Relaxed structures from a DFT study of an adlayer of OH on Al/Sc-terminated Al3Sc(111)

They can include metastable forms and reference structures, such as a clean host or a free molecule. Learned potentials proposed many of the starting structures, and made any amorphous part.

A slab (Al48H17O17Sc16), relaxed in rev-vdW-DF2 with the first 32 atoms held:
98
Lattice="11.5808 0 0 -5.7904 10.0292 0 0 0 25" pbc="T T F"
Sc 0 0 6
Al 2.895 0 6
Sc 5.79 0 6
Al 8.686 0 6
Al -1.448 2.507 6
Al 1.448 2.507 6
Al 4.343 2.507 6
Al 7.238 2.507 6
Sc -2.895 5.015 6
Al 0 5.015 6
Sc 2.895 5.015 6
Al 5.79 5.015 6
Al -4.343 7.522 6
Al -1.448 7.522 6
Al 1.448 7.522 6
Al 4.343 7.522 6
Al 1.448 0.836 8.364
Al 4.343 0.836 8.364
Al 7.238 0.836 8.364
Al 10.133 0.836 8.364
Sc 0 3.343 8.364
Al 2.895 3.343 8.364
Sc 5.79 3.343 8.364
Al 8.686 3.343 8.364
Al -1.448 5.85 8.364
Al 1.448 5.85 8.364
Al 4.343 5.85 8.364
Al 7.238 5.85 8.364
Sc -2.895 8.358 8.364
Al 0 8.358 8.364
Sc 2.895 8.358 8.364
Al 5.79 8.358 8.364
Sc 2.907 1.709 10.732
Sc 8.69 1.705 10.687
Al -2.88 6.67 10.68
Al 2.909 6.671 10.656
Al -4.423 9.195 10.656
Al -1.39 9.201 10.65
Al 1.423 9.213 10.71
Al 4.292 9.165 10.689
Al -0.006 1.654 10.776
Al 5.781 1.679 10.802
Al -1.411 4.174 10.757
Al 1.418 4.163 10.793
Al 4.354 4.197 10.798
Al 7.218 4.187 10.77
Sc 5.78 6.667 10.851
Sc 0.031 6.663 10.979
Al -2.994 9.912 12.768
Al 8.642 0.088 12.947
Al 10.062 2.441 13.043
Al 7.283 2.493 13.014
Sc -2.846 5.094 13.032
Sc 5.66 9.723 13.048
Al 1.503 2.361 13.067
Sc 2.864 5.187 13.074
Al -4.213 7.56 13.071
Al 1.636 7.7 13.094
Sc -0.048 9.924 13.102
Al 4.254 2.293 13.219
Al -1.618 7.646 13.155
Al 5.858 5.239 13.334
Al 0.054 5.22 13.58
O 5.718 3.336 13.945
O 0.015 3.192 13.994
O 8.687 3.191 14.135
O 1.448 0.8 14.197
O 10.035 0.918 14.169
O 7.321 0.977 14.158
O 2.863 3.218 14.162
O 4.692 1.122 14.645
O 7.178 5.221 14.636
O 4.46 5.808 14.615
Al 3.75 7.598 14.621
O 0.76 8.477 14.613
O -1.397 5.231 14.7
H 5.82 3.275 14.919
O 1.44 5.215 14.855
O 5.106 8.698 14.933
H -0.031 3.207 14.975
H 8.695 3.636 15.01
O -4.235 7.74 14.988
O -1.664 7.763 15.047
H 3.996 0.578 15.053
H 10.131 0.656 15.109
H 7.148 0.892 15.117
H 2.647 3.514 15.076
H -1.516 6.146 15.111
H 7.266 6.131 15.051
H 1.373 0.684 15.166
H 6.022 8.306 15.204
H -3.311 7.935 15.304
H -0.768 8.086 15.3
H 1.538 5.994 15.439
H 1.4 8.481 15.366
H 4.477 5.428 15.521
O 2.803 7.541 16.151
H 3.216 7.834 16.979

A slab (Al48H17O17Sc16), relaxed in rev-vdW-DF2 with the first 32 atoms held:
98
Lattice="11.5808 0 0 -5.7904 10.0292 0 0 0 25" pbc="T T F"
Sc 0 0 6
Al 2.895 0 6
Sc 5.79 0 6
Al 8.686 0 6
Al -1.448 2.507 6
Al 1.448 2.507 6
Al 4.343 2.507 6
Al 7.238 2.507 6
Sc -2.895 5.015 6
Al 0 5.015 6
Sc 2.895 5.015 6
Al 5.79 5.015 6
Al -4.343 7.522 6
Al -1.448 7.522 6
Al 1.448 7.522 6
Al 4.343 7.522 6
Al 1.448 0.836 8.364
Al 4.343 0.836 8.364
Al 7.238 0.836 8.364
Al 10.133 0.836 8.364
Sc 0 3.343 8.364
Al 2.895 3.343 8.364
Sc 5.79 3.343 8.364
Al 8.686 3.343 8.364
Al -1.448 5.85 8.364
Al 1.448 5.85 8.364
Al 4.343 5.85 8.364
Al 7.238 5.85 8.364
Sc -2.895 8.358 8.364
Al 0 8.358 8.364
Sc 2.895 8.358 8.364
Al 5.79 8.358 8.364
Al -4.448 9.204 10.625
Al -1.375 9.198 10.638
Sc 2.893 1.724 10.742
Sc 8.682 1.713 10.683
Al -1.427 4.185 10.745
Al -2.881 6.695 10.685
Al 2.915 6.667 10.662
Al 1.433 9.213 10.708
Al 4.301 9.174 10.724
Al -0.008 1.669 10.788
Al 5.776 1.683 10.799
Al 1.414 4.163 10.789
Al 4.351 4.201 10.804
Al 7.212 4.196 10.767
Sc 5.786 6.676 10.869
Sc 0.039 6.654 10.983
Al -2.93 9.857 12.655
Al 8.656 0.089 12.961
Al 7.277 2.496 13.011
Al 10.05 2.452 13.022
Sc -2.874 5.117 13.034
Sc 2.847 5.166 13.089
Al -4.219 7.599 13.135
Al 1.656 7.702 13.082
Sc 5.732 9.813 13.095
Sc -0.019 9.912 13.084
Al 1.474 2.277 13.166
Al -1.605 7.631 13.151
Al 4.242 2.251 13.251
Al 5.847 5.236 13.336
Al 0.027 5.258 13.619
O -0.036 3.291 13.934
O 5.704 3.321 13.945
O 9.971 0.926 14.147
O 8.684 3.214 14.114
O 7.309 0.99 14.154
O 2.866 3.201 14.177
O 1.021 1.11 14.569
O 7.156 5.212 14.641
O 4.45 5.805 14.606
Al 3.758 7.601 14.606
O 0.783 8.472 14.606
O 4.703 1.084 14.656
O -1.442 5.293 14.717
O 1.427 5.248 14.849
H -0.049 3.17 14.91
H 5.83 3.281 14.917
O 5.102 8.709 14.911
H 4.055 0.448 15.012
H 1.705 0.532 14.951
H 8.696 3.626 15.004
O -1.657 7.853 15.03
H 10.227 0.667 15.057
H 7.123 0.905 15.11
H 2.697 3.367 15.13
H 7.246 6.117 15.073
H -1.559 6.201 15.132
O -4.244 7.712 15.053
H 6.001 8.332 15.231
H -0.744 8.125 15.285
H 1.55 6.018 15.441
H -3.325 7.934 15.358
H 1.426 8.476 15.357
H 4.46 5.432 15.515
O 2.814 7.535 16.138
H 3.221 7.849 16.96

A slab (Al48H18O18Sc16), relaxed in rev-vdW-DF2 with the first 32 atoms held:
100
Lattice="11.5808 0 0 -5.7904 10.0292 0 0 0 25" pbc="T T F"
Sc 0 0 6
Al 2.895 0 6
Sc 5.79 0 6
Al 8.686 0 6
Al -1.448 2.507 6
Al 1.448 2.507 6
Al 4.343 2.507 6
Al 7.238 2.507 6
Sc -2.895 5.015 6
Al 0 5.015 6
Sc 2.895 5.015 6
Al 5.79 5.015 6
Al -4.343 7.522 6
Al -1.448 7.522 6
Al 1.448 7.522 6
Al 4.343 7.522 6
Al 1.448 0.836 8.364
Al 4.343 0.836 8.364
Al 7.238 0.836 8.364
Al 10.133 0.836 8.364
Sc 0 3.343 8.364
Al 2.895 3.343 8.364
Sc 5.79 3.343 8.364
Al 8.686 3.343 8.364
Al -1.448 5.85 8.364
Al 1.448 5.85 8.364
Al 4.343 5.85 8.364
Al 7.238 5.85 8.364
Sc -2.895 8.358 8.364
Al 0 8.358 8.364
Sc 2.895 8.358 8.364
Al 5.79 8.358 8.364
Al 5.795 1.645 10.629
Al 7.25 4.191 10.617
Al 4.397 9.186 10.617
Al -1.44 4.199 10.726
Al 4.357 4.189 10.679
Sc -0.037 6.744 10.726
Al 1.447 9.214 10.719
Al -0.001 1.717 10.799
Sc 2.854 1.71 10.761
Sc 8.759 1.687 10.824
Al 1.443 4.215 10.774
Al 2.899 6.644 10.825
Al -2.909 6.73 10.795
Al -4.352 9.193 10.768
Al -1.453 9.24 10.789
Sc 5.838 6.672 10.955
Al 7.113 2.61 12.773
Al 4.437 2.39 12.92
Al -0.082 5.076 12.94
Al 2.865 0.152 13.046
Al 2.839 9.866 12.965
Sc 5.904 0.044 13.089
Sc 8.526 4.961 13.068
Al 4.199 7.505 13.076
Al -1.319 7.586 13.138
Sc 5.59 9.931 13.084
Al 1.487 2.503 13.176
Sc 3.07 4.886 13.236
Al 1.496 7.454 13.193
Al 9.806 2.379 13.537
Al 7.032 7.428 13.51
O -0.145 3.365 13.852
O -2.956 8.488 13.866
Al 5.976 4.751 13.956
O 1.275 5.696 14.033
O 1.469 0.86 14.14
O 4.535 3.731 14.101
O -1.325 5.92 14.092
O 4.185 0.944 14.238
O 7.62 0.253 14.511
O 3.857 6.474 14.62
O -0.617 8.572 14.551
O 10.448 1.102 14.72
O 2.12 3.399 14.694
O 7.857 6.278 14.711
H 0.014 3.427 14.822
O 9.08 3.572 14.757
H -2.799 8.471 14.835
O 6.189 8.551 14.753
H -1.66 5.748 14.999
H 1.283 5.68 15.01
H 1.821 9.372 15.002
H 1.26 0.732 15.089
H 2.953 3.076 15.078
O 1.703 7.886 15.111
H 0.111 8.192 15.108
H 4.392 0.731 15.172
H 9.724 0.7 15.232
H 8.315 3.258 15.288
H 4.549 6.111 15.254
H 5.524 8.155 15.34
H 2.533 7.429 15.374
H 6.007 2.566 15.512
H 7.276 5.965 15.461
H 7.071 1.469 15.655
O 5.864 5.287 15.757
O 6.702 2.264 16.13
H 5.66 4.593 16.403

A slab (Al48H18O18Sc16), relaxed in rev-vdW-DF2 with the first 32 atoms held:
100
Lattice="11.5808 0 0 -5.7904 10.0292 0 0 0 25" pbc="T T F"
Sc 0 0 6
Al 2.895 0 6
Sc 5.79 0 6
Al 8.686 0 6
Al -1.448 2.507 6
Al 1.448 2.507 6
Al 4.343 2.507 6
Al 7.238 2.507 6
Sc -2.895 5.015 6
Al 0 5.015 6
Sc 2.895 5.015 6
Al 5.79 5.015 6
Al -4.343 7.522 6
Al -1.448 7.522 6
Al 1.448 7.522 6
Al 4.343 7.522 6
Al 1.448 0.836 8.364
Al 4.343 0.836 8.364
Al 7.238 0.836 8.364
Al 10.133 0.836 8.364
Sc 0 3.343 8.364
Al 2.895 3.343 8.364
Sc 5.79 3.343 8.364
Al 8.686 3.343 8.364
Al -1.448 5.85 8.364
Al 1.448 5.85 8.364
Al 4.343 5.85 8.364
Al 7.238 5.85 8.364
Sc -2.895 8.358 8.364
Al 0 8.358 8.364
Sc 2.895 8.358 8.364
Al 5.79 8.358 8.364
Al -2.859 6.604 10.611
Al 1.378 9.179 10.628
Al -4.349 9.304 10.638
Al -0.023 1.667 10.709
Al 5.752 1.701 10.731
Al -1.484 4.131 10.734
Al 1.464 4.24 10.69
Al 4.357 9.204 10.728
Sc 8.604 1.606 10.769
Sc 2.934 1.687 10.819
Al 4.345 4.234 10.799
Al 7.22 4.151 10.775
Al 2.927 6.693 10.792
Sc 5.89 6.745 10.805
Al -1.559 9.111 10.752
Sc -0.024 6.679 10.943
Al -4.005 7.838 12.78
Al 1.328 2.592 12.877
Sc 0.044 0.085 13.045
Al 10.056 2.435 13.033
Sc -0.098 9.999 12.96
Al -0.209 4.877 13.084
Sc -2.857 5.047 13.13
Al 5.952 5.275 13.145
Al 1.624 7.64 13.054
Al 4.471 7.656 13.098
Al 2.857 9.879 13.083
Al 7.172 2.269 13.171
Al 4.132 2.547 13.184
Sc 2.782 5.073 13.237
Al -0.938 7.49 13.619
O 5.8 3.452 13.726
O -2.705 7.055 13.93
O 8.524 3.071 14.112
O 1.108 4.086 14.128
O 4.538 5.975 14.146
O -4.115 9.03 14.32
O 1.48 1.522 14.384
O 10.653 1.52 14.534
O -1.406 9.277 14.547
Al 2.93 0.391 14.636
O 6.486 1.159 14.597
O -1.314 4.817 14.648
H 5.718 3.545 14.701
O 3.614 3.553 14.731
O 7.076 5.309 14.671
O 1.992 6.659 14.673
O 5.083 8.538 14.662
H 0.641 1.559 14.942
H -2.89 7.152 14.886
H -4.955 8.836 14.864
H 9.891 1.02 14.982
O 2.98 9.96 14.986
H 8.68 3.298 15.052
H 0.921 4.013 15.085
H 4.504 5.877 15.12
H 4.336 8.99 15.14
H 5.752 1.416 15.187
H -1.107 5.608 15.224
H 6.992 6.12 15.199
H 2.583 7.2 15.229
H 7.905 0.248 15.319
H 3.061 3.042 15.35
O -0.556 7.157 15.431
H -1.038 8.827 15.36
H 0.404 6.959 15.518
O 3.097 0.925 16.31
H 3.715 0.509 16.926

A slab (Al48H18O18Sc16), relaxed in rev-vdW-DF2 with the first 32 atoms held:
100
Lattice="11.5808 0 0 -5.7904 10.0292 0 0 0 25" pbc="T T F"
Sc 0 0 6
Al 2.895 0 6
Sc 5.79 0 6
Al 8.686 0 6
Al -1.448 2.507 6
Al 1.448 2.507 6
Al 4.343 2.507 6
Al 7.238 2.507 6
Sc -2.895 5.015 6
Al 0 5.015 6
Sc 2.895 5.015 6
Al 5.79 5.015 6
Al -4.343 7.522 6
Al -1.448 7.522 6
Al 1.448 7.522 6
Al 4.343 7.522 6
Al 1.448 0.836 8.364
Al 4.343 0.836 8.364
Al 7.238 0.836 8.364
Al 10.133 0.836 8.364
Sc 0 3.343 8.364
Al 2.895 3.343 8.364
Sc 5.79 3.343 8.364
Al 8.686 3.343 8.364
Al -1.448 5.85 8.364
Al 1.448 5.85 8.364
Al 4.343 5.85 8.364
Al 7.238 5.85 8.364
Sc -2.895 8.358 8.364
Al 0 8.358 8.364
Sc 2.895 8.358 8.364
Al 5.79 8.358 8.364
Al -2.858 6.599 10.615
Al 1.384 9.182 10.612
Al -4.365 9.31 10.609
Al -0.019 1.686 10.715
Al 5.755 1.714 10.722
Al -1.487 4.136 10.74
Al 1.455 4.221 10.712
Al 4.345 9.195 10.706
Sc 8.613 1.606 10.79
Al 4.347 4.234 10.797
Al 7.225 4.151 10.786
Al 2.924 6.7 10.779
Sc 5.896 6.747 10.803
Al -1.574 9.111 10.752
Sc 2.921 1.682 10.871
Sc -0.029 6.688 10.941
Al -3.958 7.885 12.754
Sc -0.059 10.001 12.92
Sc 0.007 0.052 12.993
Al 1.373 2.545 13.021
Al 1.612 7.646 13.04
Al 10.09 2.427 13.056
Al -0.208 4.894 13.056
Al 4.487 7.658 13.09
Al 2.861 9.874 13.085
Al 7.19 2.25 13.216
Al 4.176 2.613 13.151
Sc -2.854 5.052 13.151
Sc 2.799 5.112 13.204
Al 5.962 5.269 13.151
Al -0.947 7.514 13.679
O 5.829 3.444 13.76
O -2.737 7.082 13.962
O 8.558 3.041 14.142
O 1.112 4.152 14.111
O 4.559 5.997 14.138
O -4.086 9.2 14.257
O -1.405 9.254 14.433
O -0.845 1.48 14.533
Al 3 0.503 14.599
O 6.46 1.125 14.6
O -1.309 4.816 14.634
O 5.134 8.543 14.642
H 5.752 3.528 14.736
O 3.614 3.625 14.682
O 7.087 5.3 14.677
O 2.016 6.681 14.657
O 1.621 1.744 14.762
H -4.866 8.941 14.849
H -2.902 7.2 14.921
H 9.968 0.99 14.986
O 3.015 9.965 14.985
H 0.678 1.576 15.076
H 8.712 3.294 15.076
H 0.893 4.114 15.063
H 4.5 5.891 15.11
H 4.39 8.982 15.133
H 5.737 1.309 15.241
H 2.908 3.153 15.16
H -1.083 5.618 15.205
H 7.017 6.119 15.194
H 2.591 7.251 15.201
H 7.94 0.242 15.328
H -1.036 9.13 15.339
O -0.548 7.111 15.436
H 0.412 6.929 15.524
O 3.751 0.79 16.195
H 3.33 1.401 16.816

A slab (Al48H19O19Sc16), relaxed in rev-vdW-DF2 with the first 32 atoms held:
102
Lattice="11.5808 0 0 -5.7904 10.0292 0 0 0 25" pbc="T T F"
Sc 0 0 6
Al 2.895 0 6
Sc 5.79 0 6
Al 8.686 0 6
Al -1.448 2.507 6
Al 1.448 2.507 6
Al 4.343 2.507 6
Al 7.238 2.507 6
Sc -2.895 5.015 6
Al 0 5.015 6
Sc 2.895 5.015 6
Al 5.79 5.015 6
Al -4.343 7.522 6
Al -1.448 7.522 6
Al 1.448 7.522 6
Al 4.343 7.522 6
Al 1.448 0.836 8.364
Al 4.343 0.836 8.364
Al 7.238 0.836 8.364
Al 10.133 0.836 8.364
Sc 0 3.343 8.364
Al 2.895 3.343 8.364
Sc 5.79 3.343 8.364
Al 8.686 3.343 8.364
Al -1.448 5.85 8.364
Al 1.448 5.85 8.364
Al 4.343 5.85 8.364
Al 7.238 5.85 8.364
Sc -2.895 8.358 8.364
Al 0 8.358 8.364
Sc 2.895 8.358 8.364
Al 5.79 8.358 8.364
Al -0.084 1.614 10.647
Sc 2.869 1.686 10.625
Al 1.501 4.206 10.692
Al 4.379 4.21 10.742
Al -2.852 6.741 10.699
Al -4.326 9.211 10.708
Al -1.444 9.177 10.74
Al 1.344 9.181 10.704
Sc 8.577 1.628 10.814
Al -1.44 4.158 10.792
Al 7.297 4.231 10.823
Sc 0.009 6.644 10.799
Al 2.95 6.637 10.783
Sc 5.868 6.708 10.754
Al 4.37 9.178 10.754
Al 5.714 1.705 10.923
Al 1.318 2.494 12.7
Al 10.109 2.457 13.024
Al 1.592 7.418 13.008
Al 4.427 7.573 13.049
Al -2.902 8.919 13.048
Al 0.076 4.905 13.122
Al 2.834 9.814 13.059
Sc -5.701 10.015 13.071
Al 3.776 1.715 13.196
Sc -2.567 5.393 13.189
Al 6.128 5.506 13.226
Sc -0.042 9.801 13.233
Al 7.222 2.441 13.298
Sc 2.936 4.854 13.267
O 6.215 3.821 13.904
O 8.742 3.289 14.128
O 1.284 3.765 14.135
H 5.256 3.547 14.152
O 4.566 5.947 14.207
O 3.89 3.238 14.336
O -2.458 7.582 14.405
O -0.801 1.472 14.461
O 5.119 8.495 14.546
O 6.564 1.313 14.627
O -0.982 5.206 14.597
O 7.342 5.957 14.626
O 1.996 6.453 14.591
O -4.128 9.56 14.552
H -3.317 7.079 14.706
H 10.018 0.962 14.894
O 2.984 9.964 14.939
H 1.329 3.244 15.02
H -4.766 8.926 14.987
H 8.935 3.311 15.087
O 0.006 8.682 15.147
H 4.384 8.899 15.073
H 7.983 0.433 15.246
H 4.486 6.138 15.162
H 1.256 6.157 15.153
H 5.918 1.627 15.294
H 3.918 2.893 15.293
H 7.233 5.321 15.357
Al 2.771 0.772 15.526
H -0.912 5.529 15.527
H 0.901 8.548 15.508
H 0.557 1.634 15.679
Al -1.466 8.026 15.825
O 1.452 1.891 16.007
O 4.052 1.804 16.462
O -2.432 9.325 16.636
O -1.084 6.688 16.869
H 3.653 2.298 17.201
H -1.906 9.823 17.294
H -1.523 6.491 17.706

A slab (Al48H19O19Sc16), relaxed in rev-vdW-DF2 with the first 32 atoms held:
102
Lattice="11.5808 0 0 -5.7904 10.0292 0 0 0 25" pbc="T T F"
Sc 0 0 6
Al 2.895 0 6
Sc 5.79 0 6
Al 8.686 0 6
Al -1.448 2.507 6
Al 1.448 2.507 6
Al 4.343 2.507 6
Al 7.238 2.507 6
Sc -2.895 5.015 6
Al 0 5.015 6
Sc 2.895 5.015 6
Al 5.79 5.015 6
Al -4.343 7.522 6
Al -1.448 7.522 6
Al 1.448 7.522 6
Al 4.343 7.522 6
Al 1.448 0.836 8.364
Al 4.343 0.836 8.364
Al 7.238 0.836 8.364
Al 10.133 0.836 8.364
Sc 0 3.343 8.364
Al 2.895 3.343 8.364
Sc 5.79 3.343 8.364
Al 8.686 3.343 8.364
Al -1.448 5.85 8.364
Al 1.448 5.85 8.364
Al 4.343 5.85 8.364
Al 7.238 5.85 8.364
Sc -2.895 8.358 8.364
Al 0 8.358 8.364
Sc 2.895 8.358 8.364
Al 5.79 8.358 8.364
Sc 2.862 1.69 10.643
Al -2.854 6.702 10.635
Al -0.09 1.612 10.66
Al -1.452 4.157 10.745
Al 1.481 4.21 10.676
Al 4.387 4.207 10.749
Al -4.335 9.213 10.676
Al -1.479 9.183 10.74
Al 1.349 9.203 10.723
Sc 8.577 1.647 10.843
Al 2.957 6.644 10.78
Sc 0.011 6.675 10.773
Sc 5.892 6.698 10.826
Al 4.373 9.188 10.768
Al 5.715 1.709 10.93
Al 7.273 4.207 10.866
Al 1.307 2.495 12.689
Al 0.027 4.964 13.003
Al 1.59 7.465 13.034
Al -2.94 8.561 12.951
Al 10.099 2.465 13.063
Sc -2.595 5.366 13.124
Al 4.394 7.593 13.052
Al 2.851 9.85 13.108
Sc -5.639 9.995 13.084
Al 3.835 1.816 13.198
Sc 2.884 4.851 13.173
Sc -0.096 9.786 13.201
Al 7.188 2.482 13.393
Al 6.097 5.499 13.426
O 1.183 3.791 14.101
O 8.758 3.352 14.223
O 6.21 3.837 14.174
O 4.431 5.947 14.175
O -2.646 7.203 14.171
O 3.787 3.28 14.437
O -3.947 9.506 14.383
O -0.646 1.534 14.455
H 5.302 3.568 14.533
O 1.991 6.411 14.539
O 6.612 1.199 14.581
O 5.17 8.466 14.591
O -0.814 5.543 14.667
H 10.204 1.028 14.941
H 7.622 6.796 14.941
O -0.068 8.331 14.893
H 1.214 3.484 15.036
H -4.449 8.924 14.994
O 3.145 10.024 14.963
H 4.177 6.019 15.12
H 1.195 6.206 15.062
H 4.441 8.899 15.111
H 3.236 2.937 15.188
H 8.799 3.359 15.202
O 6.716 6.398 15.156
H 6.101 7.2 15.178
H 8.12 0.41 15.318
H 5.946 1.323 15.346
Al 3.322 0.403 15.442
H -0.791 4.952 15.447
Al -1.444 7.302 15.501
H 0.573 8.645 15.559
H 1.24 1.507 15.761
O 2.167 1.67 16.021
O -2.362 8.78 16.332
O 4.767 1.044 16.407
H 4.569 1.775 17.013
O -1.212 6.369 16.976
H -1.903 9.003 17.163
H -1.62 6.627 17.812

A slab (Al48H19O19Sc16), relaxed in rev-vdW-DF2 with the first 32 atoms held:
102
Lattice="11.5808 0 0 -5.7904 10.0292 0 0 0 25" pbc="T T F"
Sc 0 0 6
Al 2.895 0 6
Sc 5.79 0 6
Al 8.686 0 6
Al -1.448 2.507 6
Al 1.448 2.507 6
Al 4.343 2.507 6
Al 7.238 2.507 6
Sc -2.895 5.015 6
Al 0 5.015 6
Sc 2.895 5.015 6
Al 5.79 5.015 6
Al -4.343 7.522 6
Al -1.448 7.522 6
Al 1.448 7.522 6
Al 4.343 7.522 6
Al 1.448 0.836 8.364
Al 4.343 0.836 8.364
Al 7.238 0.836 8.364
Al 10.133 0.836 8.364
Sc 0 3.343 8.364
Al 2.895 3.343 8.364
Sc 5.79 3.343 8.364
Al 8.686 3.343 8.364
Al -1.448 5.85 8.364
Al 1.448 5.85 8.364
Al 4.343 5.85 8.364
Al 7.238 5.85 8.364
Sc -2.895 8.358 8.364
Al 0 8.358 8.364
Sc 2.895 8.358 8.364
Al 5.79 8.358 8.364
Al -0.073 1.647 10.665
Al 5.79 1.646 10.729
Sc 8.642 1.558 10.748
Sc 2.934 1.694 10.735
Al 1.474 4.192 10.655
Al -2.795 6.671 10.652
Al -1.499 9.123 10.724
Al 4.4 9.163 10.744
Al -4.337 9.252 10.667
Al -1.467 4.14 10.828
Sc 0.05 6.657 10.77
Al 2.94 6.652 10.759
Sc 5.894 6.731 10.788
Al 1.396 9.148 10.778
Al 4.416 4.223 10.857
Al 7.285 4.186 10.862
Al 1.324 2.473 12.729
O 6.711 6.739 12.887
Al 10.005 2.439 13.018
Al 7.318 2.462 13.008
Al -0.185 5.054 13.005
Al 4.078 7.681 13.015
Sc -0.175 9.927 13.033
Sc 0.027 0.01 13.127
Al 2.958 0.039 13.063
Al 4.155 2.497 13.149
Sc 2.666 5.022 13.219
Al 5.921 5.059 13.306
Al 1.256 7.557 13.298
Sc -2.958 5.643 13.451
Al 2.641 9.883 13.522
H 6.511 7.419 13.572
O 5.825 3.25 13.872
O 8.627 3.352 14.047
O 0.938 3.836 13.969
O 4.455 5.926 14.02
O 7.057 1.033 14.219
O -4.063 9.651 14.341
O 5.174 8.362 14.377
O -0.736 1.618 14.457
O 3.445 3.533 14.526
O -1.215 5.214 14.488
O 1.873 6.436 14.781
H -3.858 8.774 14.756
H 5.759 3.066 14.863
H 0.696 3.651 14.899
O 6.994 5.218 14.893
O -2.79 7.345 14.926
H 8.648 3.424 15.022
H 4.419 5.947 14.996
H 10.227 1.132 15.073
H 6.739 1.243 15.146
Al -1.095 8.169 15.122
H 4.597 8.802 15.066
H 2.934 3.036 15.228
H -0.907 5.792 15.28
H 6.801 6.073 15.32
H 2.496 6.959 15.323
O 3.323 9.847 15.313
Al 4.109 0.918 15.627
H -2.928 6.878 15.775
H 2.663 9.888 16.025
H 1.853 1.268 16.1
H 0.487 6.695 16.085
O 5.551 1.902 16.162
O -0.458 6.895 16.243
O 2.676 1.756 16.277
O -1.576 9.358 16.507
H 5.603 2.245 17.069
H -1.51 9.144 17.454
